Relaxed surfaces of Ba7Ru8Ga24 (P4/mmm)

Miller indices refer to the conventional cell with roughly a = 6.8 Å, c = 19.3 Å. A slab's termination, or an adsorbate's site, needn't be the most stable one. Unless it was free, the lattice is the bulk crystal's, which may come from another functional.

A (001) slab (7 Ba, 24 Ga and 8 Ru atoms), relaxed in RPBE with the first 20 atoms held:
39
Lattice="6.9347 0 0 0 6.9347 0 0 0 32.9653" pbc="T T F"
Ba 3.467 3.467 6.431
Ba 0 0 6.529
Ga 3.467 0 6.6
Ga 0 3.467 6.6
Ga 1.777 1.777 9.043
Ga 5.158 1.777 9.043
Ga 1.777 5.158 9.043
Ga 5.158 5.158 9.043
Ru 3.467 0 9.142
Ru 0 3.467 9.142
Ba 0 0 11.474
Ga 3.467 0 11.567
Ga 0 3.467 11.567
Ba 3.467 3.467 11.69
Ru 3.467 0 14.032
Ru 0 3.467 14.032
Ga 1.611 1.611 14.084
Ga 5.323 1.611 14.084
Ga 1.611 5.323 14.084
Ga 5.323 5.323 14.084
Ba 3.467 3.467 16.439
Ga 3.467 0 16.461
Ga 0 3.467 16.461
Ga 1.619 1.619 18.845
Ga 5.316 1.619 18.845
Ga 1.619 5.316 18.845
Ga 5.316 5.316 18.845
Ru 3.467 0 18.893
Ru 0 3.467 18.893
Ga 3.467 0 21.372
Ga 0 3.467 21.372
Ba 3.467 3.467 21.506
Ba 0 0 21.791
Ru 3.467 0 23.707
Ru 0 3.467 23.707
Ga 1.779 1.779 24.19
Ga 5.156 1.779 24.19
Ga 1.779 5.156 24.19
Ga 5.156 5.156 24.19

A (001) slab with C added as an adsorbate (7 Ba, 1 C, 24 Ga and 8 Ru atoms), relaxed in RPBE with the first 19 atoms held:
40
Lattice="6.9347 0 0 0 6.9347 0 0 0 32.9653" pbc="T T F"
Ga 1.78 1.78 6.28
Ga 5.154 1.78 6.28
Ga 1.78 5.154 6.28
Ga 5.154 5.154 6.28
Ru 3.467 0 6.761
Ru 0 3.467 6.761
Ba 0 0 8.674
Ba 3.467 3.467 8.975
Ga 3.467 0 9.097
Ga 0 3.467 9.097
Ru 3.467 0 11.575
Ga 1.611 1.611 11.627
Ga 5.323 1.611 11.627
Ru 0 3.467 11.575
Ga 1.611 5.323 11.627
Ga 5.323 5.323 11.627
Ga 3.467 0 14.004
Ga 0 3.467 14.004
Ba 3.467 3.467 14.004
Ga 5.364 5.364 16.317
Ru 3.477 0.009 16.432
Ga 1.599 1.599 16.423
Ga 5.359 1.592 16.371
Ru 0.009 3.477 16.432
Ga 1.592 5.359 16.371
Ba 3.566 3.566 18.729
Ga 3.352 0.07 18.895
Ga 0.07 3.352 18.895
Ba 6.78 6.78 19.252
Ga 1.846 1.846 21.24
Ru 3.429 0.013 21.285
Ru 0.013 3.429 21.285
Ga 4.998 1.895 21.468
Ga 1.895 4.998 21.468
Ga 4.877 4.877 21.763
Ba 6.834 6.834 23.634
Ga 6.199 3.376 23.903
C 4.791 4.791 23.901
Ga 3.376 6.199 23.903
Ba 2.796 2.796 24.382

A (001) slab with C added as an adsorbate (7 Ba, 1 C, 24 Ga and 8 Ru atoms), relaxed in RPBE with the first 20 atoms held:
40
Lattice="6.9347 0 0 0 6.9347 0 0 0 32.9653" pbc="T T F"
Ba 3.467 3.467 6.431
Ba 0 0 6.529
Ga 3.467 0 6.6
Ga 0 3.467 6.6
Ga 1.777 1.777 9.043
Ga 5.158 1.777 9.043
Ga 1.777 5.158 9.043
Ga 5.158 5.158 9.043
Ru 3.467 0 9.142
Ru 0 3.467 9.142
Ba 0 0 11.474
Ga 3.467 0 11.567
Ga 0 3.467 11.567
Ba 3.467 3.467 11.69
Ru 3.467 0 14.032
Ru 0 3.467 14.032
Ga 1.611 1.611 14.084
Ga 5.323 1.611 14.084
Ga 1.611 5.323 14.084
Ga 5.323 5.323 14.084
Ba 3.476 3.465 16.446
Ga 3.433 6.932 16.443
Ga -0.001 3.465 16.486
Ga 1.596 1.615 18.844
Ga 1.596 5.309 18.845
Ga 5.277 1.622 18.896
Ru 6.907 3.462 18.942
Ga 5.277 5.303 18.897
Ru 3.438 6.93 18.85
Ga 3.73 6.929 21.288
Ga 6.706 3.461 21.412
Ba 3.244 3.462 21.498
Ba 0.364 6.928 22.011
Ru 3.717 6.929 23.631
Ru 0.103 3.461 23.795
Ga 5.24 1.851 24.026
Ga 5.24 5.071 24.025
Ga 2.38 1.71 24.604
Ga 2.383 5.213 24.609
C 1.606 3.462 24.92

A (001) slab with O added as an adsorbate (7 Ba, 24 Ga, 1 O and 8 Ru atoms), relaxed in RPBE with the first 19 atoms held:
40
Lattice="6.9347 0 0 0 6.9347 0 0 0 32.9653" pbc="T T F"
Ga 1.78 1.78 6.28
Ga 5.154 1.78 6.28
Ga 1.78 5.154 6.28
Ga 5.154 5.154 6.28
Ru 3.467 0 6.761
Ru 0 3.467 6.761
Ba 0 0 8.674
Ba 3.467 3.467 8.975
Ga 3.467 0 9.097
Ga 0 3.467 9.097
Ru 3.467 0 11.575
Ga 1.611 1.611 11.627
Ga 5.323 1.611 11.627
Ru 0 3.467 11.575
Ga 1.611 5.323 11.627
Ga 5.323 5.323 11.627
Ga 3.467 0 14.004
Ga 0 3.467 14.004
Ba 3.467 3.467 14.004
Ga 5.379 1.569 16.34
Ga 1.592 1.575 16.382
Ru 0.015 3.463 16.443
Ga 1.593 5.349 16.395
Ga 5.373 5.354 16.353
Ru 3.482 6.932 16.422
Ba 3.54 3.445 18.684
Ga 0.079 3.48 18.922
Ga 3.408 6.92 18.878
Ba 6.859 0.023 19.198
Ru 3.45 0.022 21.272
Ru 0.019 3.469 21.34
Ga 1.873 1.883 21.424
Ga 1.881 5.061 21.351
Ga 5.036 1.873 21.533
Ga 5.051 5.052 21.474
Ga 5.896 3.467 23.76
Ga 3.798 6.231 23.764
Ba 0.195 6.82 23.794
Ba 2.521 3.302 24.641
O 2.238 5.683 24.739

A (001) slab with O added as an adsorbate (7 Ba, 24 Ga, 1 O and 8 Ru atoms), relaxed in RPBE with the first 19 atoms held:
40
Lattice="6.9347 0 0 0 6.9347 0 0 0 32.9653" pbc="T T F"
Ga 1.78 1.78 6.28
Ga 5.154 1.78 6.28
Ga 1.78 5.154 6.28
Ga 5.154 5.154 6.28
Ru 3.467 0 6.761
Ru 0 3.467 6.761
Ba 0 0 8.674
Ba 3.467 3.467 8.975
Ga 3.467 0 9.097
Ga 0 3.467 9.097
Ru 3.467 0 11.575
Ga 1.611 1.611 11.627
Ga 5.323 1.611 11.627
Ru 0 3.467 11.575
Ga 1.611 5.323 11.627
Ga 5.323 5.323 11.627
Ga 3.467 0 14.004
Ga 0 3.467 14.004
Ba 3.467 3.467 14.004
Ga 5.347 1.598 16.337
Ga 5.347 5.329 16.348
Ga 1.626 1.61 16.396
Ru 0.014 3.465 16.423
Ga 1.625 5.324 16.398
Ru 3.483 6.932 16.447
Ba 3.573 3.466 18.82
Ga 3.396 0.007 18.924
Ga 0.098 3.472 18.885
Ba 6.849 0.013 19.032
Ga 1.78 1.755 21.316
Ru 0.018 3.458 21.282
Ga 1.737 5.191 21.416
Ru 3.477 6.917 21.361
Ga 5.206 5.175 21.475
Ga 5.214 1.755 21.619
Ga 3.918 0.095 23.831
Ga 6.628 3.709 23.98
Ba 3.185 3.499 24.112
Ba 0.37 0.358 24.214
O 1.009 2.626 24.864

A (001) slab (7 Ba, 24 Ga and 8 Ru atoms), relaxed in RPBE with the first 19 atoms held:
39
Lattice="6.9347 0 0 0 6.9347 0 0 0 32.9653" pbc="T T F"
Ga 1.78 1.78 6.28
Ga 5.154 1.78 6.28
Ga 1.78 5.154 6.28
Ga 5.154 5.154 6.28
Ru 3.467 0 6.761
Ru 0 3.467 6.761
Ba 0 0 8.674
Ba 3.467 3.467 8.975
Ga 3.467 0 9.097
Ga 0 3.467 9.097
Ru 3.467 0 11.575
Ga 1.611 1.611 11.627
Ga 5.323 1.611 11.627
Ru 0 3.467 11.575
Ga 1.611 5.323 11.627
Ga 5.323 5.323 11.627
Ga 3.467 0 14.004
Ga 0 3.467 14.004
Ba 3.467 3.467 14.004
Ga 5.354 5.353 16.327
Ru 3.476 0.006 16.433
Ga 1.607 1.606 16.411
Ga 5.349 1.599 16.367
Ru 0.007 3.474 16.432
Ga 1.6 5.348 16.367
Ba 3.538 3.539 18.781
Ga 3.407 0.054 18.899
Ga 0.053 3.411 18.898
Ba 6.85 6.855 19.081
Ru 3.447 0.004 21.317
Ga 1.781 1.788 21.332
Ru 6.932 3.453 21.316
Ga 5.127 1.789 21.444
Ga 1.784 5.133 21.443
Ga 5.134 5.141 21.675
Ba 0.117 0.133 23.911
Ga 6.659 3.694 23.866
Ga 3.672 6.652 23.866
Ba 3.286 3.284 24.064
